Relaxed surfaces of PtAl (P213)

Miller indices refer to the conventional cell with roughly a = 4.9 Å. A slab's termination, or an adsorbate's site, needn't be the most stable one. Unless it was free, the lattice is the bulk crystal's, which may come from another functional.

A (100) slab (12 Al and 12 Pt atoms), relaxed in r2SCAN:
24
Lattice="4.8788 0 0 0 4.8788 0 0 0 27.3448" pbc="T T F"
Al 1.663 3.129 7.242
Pt 0.781 0.754 7.27
Al 3.209 0.782 7.932
Pt 4.097 3.225 8.036
Al 0.738 1.697 9.583
Pt 1.697 4.115 9.622
Pt 3.186 1.664 10.457
Al 4.126 4.118 10.461
Pt 0.759 0.764 12.009
Al 1.691 3.194 12.016
Al 3.2 0.755 12.899
Pt 4.127 3.194 12.9
Al 0.761 1.684 14.446
Pt 1.687 4.124 14.445
Pt 3.198 1.675 15.336
Al 4.131 4.124 15.329
Pt 0.747 0.775 16.888
Al 1.686 3.201 16.884
Pt 4.136 3.203 17.723
Al 3.177 0.742 17.762
Pt 1.658 4.093 19.309
Al 0.77 1.657 19.413
Pt 3.22 1.685 20.075
Al 4.103 4.189 20.103

A (210) slab (20 Al and 20 Pt atoms), relaxed in r2SCAN:
40
Lattice="4.8788 0 0 0 10.9093 0 0 0 23.6278" pbc="T T F"
Al 0.696 4.377 7.186
Pt 1.699 9.917 7.252
Pt 0.746 1.862 7.443
Al 1.734 7.388 7.418
Al 4.111 9.054 7.437
Al 3.194 1.083 7.629
Pt 3.146 3.647 7.591
Pt 4.137 6.497 7.772
Al 0.743 0.083 9.268
Pt 1.687 5.566 9.299
Al 1.688 2.927 9.54
Pt 0.747 8.391 9.618
Al 4.118 4.705 9.692
Pt 3.225 10.164 9.734
Pt 4.109 2.105 10.011
Al 3.212 7.581 9.98
Pt 1.678 1.163 11.434
Al 0.766 6.61 11.485
Pt 0.78 4.024 11.739
Al 1.693 9.486 11.741
Al 4.133 0.333 11.886
Pt 3.22 5.795 11.889
Al 3.205 3.208 12.143
Pt 4.117 8.656 12.194
Al 0.772 2.237 13.648
Pt 1.67 7.714 13.617
Al 1.678 5.113 13.936
Pt 0.786 10.564 13.894
Pt 3.186 1.428 14.01
Al 4.127 6.892 14.088
Pt 4.126 4.252 14.329
Al 3.182 9.735 14.359
Pt 1.697 3.321 15.856
Pt 0.707 6.171 16.036
Al 0.754 8.736 15.999
Al 1.672 0.765 16.191
Al 4.174 2.43 16.21
Pt 3.186 7.956 16.185
Al 3.135 5.441 16.442
Pt 4.139 10.811 16.376

A (110) slab (12 Al and 12 Pt atoms), relaxed in r2SCAN:
24
Lattice="4.8788 0 0 0 6.8997 0 0 0 24.143" pbc="T T F"
Al 1.761 1.62 7.31
Pt 4.186 1.03 7.852
Al 0.695 5.795 7.854
Pt 3.116 5.258 8.444
Pt 0.737 3.452 8.732
Al 3.21 2.879 9.353
Pt 1.683 0.665 9.639
Al 4.115 6.879 10.166
Al 1.694 5.126 10.541
Al 0.739 2.384 11.209
Pt 4.144 4.508 11.232
Pt 3.194 1.749 11.815
Pt 0.755 6.875 12.328
Pt 1.705 4.117 12.911
Al 3.179 6.241 12.934
Al 4.133 3.499 13.602
Al 1.675 1.746 13.977
Pt 4.122 1.059 14.504
Al 0.771 5.745 14.79
Pt 3.176 5.173 15.411
Pt 0.676 3.367 15.699
Pt 1.746 0.695 16.291
Al 3.135 2.83 16.289
Al 4.2 0.105 16.833

A (201) slab (20 Al and 20 Pt atoms), relaxed in r2SCAN:
40
Lattice="4.8788 0 0 0 10.9093 0 0 0 26.3611" pbc="T T F"
Al 1.748 2.519 7.442
Pt 4.16 2.174 8.104
Pt 0.799 4.7 8.353
Al 0.667 0.104 8.73
Al 3.218 4.416 8.973
Al 1.701 6.833 9.319
Pt 3.105 10.671 9.436
Pt 1.698 2.286 9.945
Pt 4.133 6.499 10.118
Pt 0.74 9.023 10.247
Al 4.124 1.825 10.613
Al 0.749 4.46 10.865
Al 3.186 8.686 11.007
Al 1.688 0.271 11.487
Pt 3.206 4.022 11.639
Pt 1.69 6.624 11.909
Pt 4.143 10.811 12.324
Pt 0.728 2.52 12.679
Al 4.13 6.218 12.677
Al 0.738 8.784 12.909
Al 3.177 2.126 13.452
Al 1.69 4.691 13.684
Pt 3.168 8.39 13.682
Pt 1.703 0.098 14.037
Pt 4.13 4.285 14.452
Pt 0.766 6.888 14.722
Al 4.128 10.638 14.874
Al 0.747 2.223 15.354
Al 3.188 6.449 15.496
Al 1.684 9.085 15.748
Pt 3.179 1.886 16.114
Pt 1.694 4.41 16.243
Pt 4.137 8.623 16.416
Pt 0.665 0.239 16.925
Al 4.141 4.076 17.042
Al 0.778 6.493 17.388
Al 3.106 10.805 17.631
Pt 3.239 6.209 18.008
Pt 1.72 8.736 18.257
Al 4.188 8.39 18.919
